Relaxed surfaces of YLaB2O6 (P-1)

Miller indices refer to the conventional cell with roughly a = 6.7 Å, b = 6.7 Å, c = 9.8 Å, alpha = 109.8°, beta = 109.8°, gamma = 60.1°. A slab's termination, or an adsorbate's site, needn't be the most stable one. Unless it was free, the lattice is the bulk crystal's, which may come from another functional.

A (010) slab (24 B, 12 La, 72 O and 12 Y atoms), relaxed in r2SCAN:
120
Lattice="9.7667 0 0 -4.6047 12.8317 0 0 0 26.8803" pbc="T T F"
La 1.275 9.649 7.922
O -0.208 11.264 7.95
O 2.003 5.477 8.054
O -0.261 8.061 8.193
O 1.883 1.731 8.333
O -2.501 10.468 8.382
O 4.969 6.948 8.633
B -1.447 11.299 8.586
O 7.135 0.423 8.669
La -0.349 1.807 8.721
O -0.052 4.204 8.696
B 0.848 5.236 8.656
La -2.708 8.172 8.744
O 6.922 5.739 9.249
B 5.555 5.818 9.216
B 3.197 12.157 9.152
O 4.557 12.173 9.278
O 2.408 11.05 9.531
B 2.332 1.571 9.594
B 0.116 7.652 9.569
O -1.543 12.202 9.603
O 0.527 6.219 9.693
Y 5.119 0.245 9.825
Y 2.999 6.495 9.78
O 4.702 4.963 9.852
O 1.332 8.464 9.923
O 3.59 1.917 10.085
O -1.039 7.76 10.43
O 1.314 1.144 10.511
Y -1.223 5.014 10.61
Y -3.467 11.537 10.584
O 8.387 2.638 10.709
O 6.088 9.086 10.717
O 6.115 1.723 11.238
O 3.812 8.169 11.221
Y 4.429 3.504 11.492
B 7.242 2.563 11.607
B 4.936 9.006 11.598
Y 2.163 9.921 11.556
O 0.475 11.773 11.642
O 2.708 5.36 11.657
O 4.421 10.394 11.75
O 6.723 3.947 11.752
O 0.438 4.517 12.18
O -1.838 10.958 12.176
La 0.36 1.973 12.502
La -1.961 8.407 12.48
B -0.441 11.062 12.537
B 1.835 4.64 12.55
O 7.572 5.968 12.629
O 5.287 12.383 12.648
O 2.44 3.272 12.712
O 0.151 9.685 12.699
B 6.673 4.859 12.941
B 4.386 11.283 12.945
O 7.757 2.102 12.961
O 5.432 8.532 12.967
O 5.286 5.115 13.232
O 2.986 11.537 13.235
La 3.692 6.902 13.42
La 5.973 0.519 13.46
O 4.379 2.306 13.649
O 2.075 8.715 13.645
B 2.993 2.562 13.939
O 1.908 5.318 13.919
B 0.675 8.969 13.935
O -0.371 11.721 13.913
O 7.225 4.149 14.168
O -0.226 7.869 14.233
O 4.909 10.568 14.181
O 2.093 1.453 14.252
B 7.831 2.781 14.33
B 5.501 9.19 14.344
La -0.462 5.447 14.378
La -2.746 11.846 14.4
O -0.539 2.904 14.7
O -2.869 9.295 14.704
O 2.942 3.473 15.129
O 0.639 9.859 15.131
O 6.958 2.061 15.224
O 4.586 8.479 15.238
B 2.424 4.858 15.273
Y 2.897 10.332 15.324
B 0.124 11.246 15.282
Y 5.237 3.917 15.388
O 3.551 5.698 15.642
O 1.249 12.083 15.659
O 1.278 4.782 16.171
O -1.027 11.166 16.164
Y 1.122 2.407 16.27
Y -1.239 8.715 16.297
O -1.415 6.277 16.37
O -3.667 12.492 16.451
O 6.075 5.504 16.796
O 4.963 2.458 17.028
O 3.729 11.788 16.957
Y 6.666 0.926 17.1
Y 4.546 7.175 17.055
O 9.139 1.202 17.188
B 7.333 5.85 17.286
O 6.604 8.05 17.277
O 2.652 9.202 17.35
B 4.945 12.601 17.311
O 2.743 1.681 17.631
O 0.504 8.079 17.602
B 4.111 1.603 17.664
B 1.863 8.095 17.728
La -1.999 12.08 18.136
O 4.696 0.473 18.247
B 8.818 2.185 18.224
O -0.05 3.217 18.185
La 0.247 5.613 18.159
O 2.53 6.998 18.211
B 6.507 8.954 18.294
O -1.985 5.69 18.547
O -2.205 9.785 18.498
O 5.321 12.192 18.687
O 7.662 1.944 18.826
O 5.269 8.989 18.93
La 3.785 10.603 18.959

A (010) slab (12 B, 6 La, 36 O and 6 Y atoms), relaxed in r2SCAN with the first 21 atoms held:
60
Lattice="6.8164 0 0 3.2988 9.1927 0 0 0 26.4766" pbc="T T F"
O 2.654 5.239 11.326
O 2.758 2.794 11.786
Y 4.96 1.808 11.91
O 0.346 0.823 12.035
O 3.749 7.571 12.495
Y 8.299 6.581 12.793
O 6.003 5.602 12.915
B 3.329 8.898 12.898
O 8.662 8.881 13.036
O 6.002 3.17 13.44
La 1.57 2.213 13.766
B 6.371 4.527 13.81
O 3.761 1.154 13.939
O 7.868 4.612 13.977
B 7.801 9.128 14.237
O 0.642 0.015 14.26
O 7.097 7.902 14.52
La 4.855 7.007 14.72
O 2.613 6.113 14.921
O 5.769 4.807 15.18
B 1.909 4.886 15.204
O 2.815 1.988 7.851
La 5.018 0.879 8.194
O 4.61 3.434 8.357
O 3.617 9.061 8.43
B 3.295 3.066 8.49
O 7.394 8.007 8.584
O 3.715 6.702 9.019
B 4.185 7.958 8.992
La 8.268 5.89 9.205
O 2.506 3.648 9.493
O 6.296 4.801 9.498
B 5.467 3.674 9.591
O 6.097 2.352 9.825
O 5.291 8.211 9.862
B 6.856 8.288 9.915
La 1.493 1.419 10.071
O 3.897 0.474 10.284
O 4.563 3.91 10.79
O 7.211 7.239 10.862
B 3.103 3.926 10.976
Y 4.955 6.188 11.088
O 5.356 0.228 15.464
O 2.617 3.638 15.491
B 6.828 0.294 15.586
O 7.221 1.664 15.943
La 4.826 2.633 15.874
O 7.887 5.141 16.421
O 3.747 8.436 16.438
B 6.391 5.076 16.596
Y 8.275 7.433 16.908
O 5.917 6.374 17.008
Y 1.358 2.924 17.408
O 6.14 3.915 17.402
O 3.445 2.029 17.671
O 6.845 8.813 18.023
B 2.934 0.829 18.135
Y 4.64 7.787 18.268
O 2.754 6.964 18.469
O 1.616 0.899 18.586

A (11-1) slab (12 B, 6 La, 36 O and 6 Y atoms), relaxed in r2SCAN with the first 23 atoms held:
60
Lattice="6.7347 0 0 3.2561 9.2075 0 0 0 26.4593" pbc="T T F"
B 7.791 3.249 11.16
O 4.062 3.313 11.242
O 7.106 1.996 11.39
La 4.938 1.05 11.671
O 2.569 0.038 11.806
O 5.821 6.818 12.346
O 1.93 3.504 12.385
B 3.437 3.563 12.592
La 8.178 5.866 12.653
B 6.184 8.169 12.714
O 7.692 8.228 12.921
O 3.8 4.914 12.96
O 3.796 2.486 13.499
La 1.427 1.474 13.635
O 5.994 0.529 13.916
O 5.559 8.419 14.063
B 8.565 8.483 14.145
O 2.624 7.297 14.4
Y 4.699 6.292 14.515
O 7.003 5.385 14.715
O 6.975 2.92 15.201
O 7.679 8.698 15.324
B 6.185 8.709 15.42
La 5.151 0.276 7.973
O 7.049 1.204 8.017
O 6.15 8.492 8.313
O 9.124 7.18 8.399
B 5.701 7.344 8.836
O 6.303 6.124 8.906
O 3.744 4.223 9.067
Y 8.361 5.207 9.057
O 3.819 1.721 9.461
Y 1.549 0.705 9.647
O 4.522 7.447 9.637
B 2.97 7.484 9.681
B 3.433 3.068 9.833
O 1.918 3.054 9.974
O 9.356 8.812 10.148
O 2.636 6.379 10.642
Y 4.916 5.401 10.675
O 7.026 4.466 10.952
Y 4.771 1.929 15.446
B 6.599 4.268 15.514
O 5.131 4.311 15.686
O 2.564 0.849 15.828
O 5.795 7.615 16.302
Y 8.175 6.722 16.408
O 3.492 5.741 16.677
B 4.227 4.477 16.886
O 3.492 3.286 17.005
O 7.234 4.552 16.973
O 5.901 1.293 17.311
La 1.475 2.278 17.294
O 9.181 8.121 17.82
B 6.395 0.197 17.93
B 6.437 5.137 17.962
O 5.122 4.752 18.108
La 4.66 7.234 18.252
O 0.897 0.328 18.602
O 6.913 6.233 18.565

A (100) slab (12 B, 6 La, 36 O and 6 Y atoms), relaxed in r2SCAN with the first 22 atoms held:
60
Lattice="6.6314 0 0 -3.3162 9.1864 0 0 0 26.7314" pbc="T T F"
O 1.105 1.753 11.741
La 3.441 2.762 11.885
O -0.855 3.772 12.029
O -0.858 6.18 12.662
La 3.443 7.169 12.798
B -1.229 4.815 12.965
O 3.887 4.797 13.13
O 1.169 8.193 13.077
O 4.551 1.463 13.601
Y 0.202 2.349 13.78
B 4.886 0.103 13.948
O 6.403 0.069 14.059
O 2.228 3.318 14.07
O -0.603 4.491 14.278
B 2.974 4.532 14.321
O 2.23 5.753 14.58
Y 0.167 6.745 14.776
O -1.897 7.737 14.971
B -2.641 8.958 15.23
O 0.936 9 15.273
O 1.422 0.985 15.481
O 3.878 4.235 15.492
O 1.274 2.82 7.896
O 3.039 1.305 8.222
Y 3.391 3.731 8.289
B 1.718 1.666 8.411
O -1.241 4.575 8.407
O 2.583 5.807 8.455
B -0.723 5.737 8.877
O -1.261 6.968 8.886
Y 3.313 7.876 9.169
O 1.441 9.02 9.288
O 0.9 1.031 9.365
B 3.948 0.975 9.407
O 4.615 2.266 9.681
O 0.431 5.507 9.691
B 1.987 5.513 9.733
Y 0.016 3.213 10.016
O 2.31 4.138 10.166
O 2.973 0.751 10.601
O 2.355 6.561 10.685
B 1.489 0.719 10.807
La 0.131 7.61 11.027
O -2.249 8.564 11.068
B -1.247 4.216 15.615
Y 3.443 1.94 15.879
O -0.885 2.842 15.937
O 3.09 8.703 16.408
O -0.81 5.295 16.464
B 1.566 8.717 16.599
La 3.531 6.344 16.917
O 1.17 7.364 16.939
O 4.564 0.631 17.453
La 0.121 1.588 17.637
O 2.298 2.695 17.627
B 1.769 3.761 18.329
O 2.356 4.978 18.431
La 0.051 6.068 18.591
O -1.823 7.043 18.607
O 0.477 3.608 18.842

A (01-1) slab (12 B, 6 La, 36 O and 6 Y atoms), relaxed in r2SCAN with the first 24 atoms held:
60
Lattice="6.8164 0 0 -0.0081 9.7663 0 0 0 26.759" pbc="T T F"
O 6.164 2.018 11.351
La 5.071 7.905 11.606
Y 1.614 2.998 11.676
O 2.045 5.29 11.841
O 2.687 8.876 11.89
B 3.541 5.264 12.027
O 3.909 3.869 12.141
O 2.696 1.4 12.86
B 3.064 0.006 12.973
O 3.911 6.16 13.11
O 4.553 9.746 13.159
Y 4.992 2.271 13.324
La 1.527 7.131 13.395
O 0.442 3.252 13.649
O 6.152 8.097 13.862
O 2.454 9.213 14.255
B 5.41 9.264 14.32
B 0.022 4.106 14.743
O 0.338 5.516 14.68
O 6.123 0.664 14.794
O 5.355 4.012 14.846
La 1.548 1.511 15.145
Y 4.952 6.394 15.145
O 4.55 8.775 15.444
O 0.262 8.492 7.948
La 5.19 9.404 8.078
O 2.908 0.487 8.693
O 5.979 1.684 8.958
O 3.867 7.641 9.23
B 2.407 1.508 9.41
O 2.006 6.246 9.576
O 2.926 2.73 9.675
Y 1.464 8.628 9.676
B 3.319 6.527 9.757
La 5.139 3.62 9.91
O 1.245 1.199 10.186
B 6.525 1.165 10.206
O 6.174 9.528 10.344
O 0.352 4.593 10.383
B 1.111 5.736 10.704
O 4.1 5.805 10.677
O 0.414 6.938 11.151
O 3.733 2.383 15.501
B 3.077 8.682 15.496
O 2.747 7.266 15.594
B 4.42 3.565 15.975
O 0.573 3.589 16.111
O 3.682 4.723 16.341
O 2.583 9.519 16.57
La 1.661 5.733 16.909
B 6.631 2.817 17.018
O 6.188 6.742 17.037
O 5.299 3.022 17.137
Y 4.689 0.689 17.228
O 0.444 1.769 17.588
B 6.675 7.741 17.836
O 6.14 8.976 18.033
O 1.146 7.536 18.395
Y 1.589 0.007 18.483
O 3.438 0.779 18.887
